Relaxed structures: P21/m HfSe3(001) on Cmcm Ta3N5(001)

2 cells of HfSe3(001) on 2 of Ta3N5(001), with [010] along [100]; the film is strained by +4.1% and −4.8% in the plane and −0.6% along its normal. The learned potential PET-MAD placed the film on the substrate, for up to three pairs of terminations. DFT then relaxed up to 6 Å on each side of the interface, with the rest of the substrate held and the rest of the film rigid, and the same atoms of each slab alone.

The strained slab of P21/m HfSe3(001) alone (12 Hf and 36 Se atoms), relaxed in r2SCAN+rVV10:
48
Lattice="3.874 0 0 0 10.2404 0 0 0 38.4" pbc="T T F"
Se 2.91 3.665 6.638
Se 2.91 8.785 6.639
Se 2.9 0.926 6.872
Se 2.9 6.045 6.871
Hf 0.967 4.791 8.328
Hf 0.967 9.911 8.329
Se 0.967 2.232 9.405
Se 0.967 7.353 9.405
Se 2.904 4.787 10.278
Se 2.904 9.907 10.278
Hf 2.904 2.233 11.352
Hf 2.904 7.353 11.352
Se 0.979 1.073 12.938
Se 0.956 3.42 12.896
Se 0.979 6.193 12.938
Se 0.956 8.54 12.896
Se 2.901 2.018 16.135
Se 2.906 4.792 16.135
Se 2.901 7.138 16.135
Se 2.906 9.912 16.135
Hf 0.967 0.848 17.701
Hf 0.967 5.969 17.701
Se 0.966 3.406 18.765
Se 0.966 8.526 18.765
Se 2.903 0.847 19.645
Se 2.903 5.967 19.645
Hf 2.904 3.405 20.71
Hf 2.904 8.525 20.71
Se 0.979 2.245 22.296
Se 0.956 4.593 22.255
Se 0.979 7.365 22.296
Se 0.956 9.713 22.255
Se 2.906 0.844 25.493
Se 2.901 3.19 25.493
Se 2.906 5.964 25.493
Se 2.901 8.31 25.493
Hf 0.967 2.021 27.059
Hf 0.967 7.141 27.059
Se 0.964 4.579 28.133
Se 0.964 9.699 28.133
Se 2.903 2.027 29.001
Se 2.903 7.147 29.001
Hf 2.902 4.586 30.089
Hf 2.902 9.706 30.089
Se 0.956 0.67 31.604
Se 0.956 5.79 31.604
Se 0.975 3.414 31.666
Se 0.975 8.534 31.666
